Computed properties of Nb6Re7 (R-3m)

This crystal was modelled from Nb6Mn7 (R-3m; itself a constructed crystal) by replacing Mn by Re.

The geometry is from PBEsol (our DFT code, 420 eV cutoff) under symmetry constraints. Values from the hybrid HSE06 (our DFT code) and the machine-learned potential PET-OMat-S follow a separate relaxation.

Computing times, on virtual CPUs of a shared AMD EPYC server
Method | k-points | One run
PBEsol (our DFT code) | 8×8×8 | 1.8 min on 1 CPU
r2SCAN (VASP) | 8×8×8 | not given
OFR2 (VASP) | 8×8×8 | not given
HSE06 (our DFT code) | 8×8×8 | 3.6 min on 16 CPUs
PET-OMat-S | n/a | under 1 s on 1 CPU
One run is the wall time to compute the 13-atom cell from scratch, at fixed geometry with those k-points, plus any analysis of its bands, orbitals and charges, which differs between methods.

HSE06 tends to make a metal's bands too wide and its moments too large, so a GGA is often nearer to measurement. The density of states is a broadened average over interpolated bands, and can be 20% or more from the value at the Fermi level itself.

Property | PBEsol | HSE06 | PET-OMat-S
Formation energy (eV/atom) | −0.128 | n/a | −0.146
Volume per atom (Å³) | 16.45 | 16.56 | 16.98
Bulk modulus (GPa) | n/a | n/a | 252
Density of states within 0.4 eV of E_F (states/eV per atom) | 0.96 | 0.72 | n/a

It has no band gap in PBEsol, and the states at the Fermi level are mainly Nb d and Re d. It has none in HSE06 either.

At 0 K, PET-OMat-S finds no imaginary vibration in a supercell of 52 atoms.

The crystal is trigonal, R-3m (No. 166, hexagonal axes), with a = 5.161 Å, c = 27.803 Å. Its sites are Re 3a (0, 0, 0), 18h (0.3374, 0.1687, 0.0766); Nb 6c (0, 0, 0.1672), 6c (0, 0, 0.3506), 6c (0, 0, 0.4526).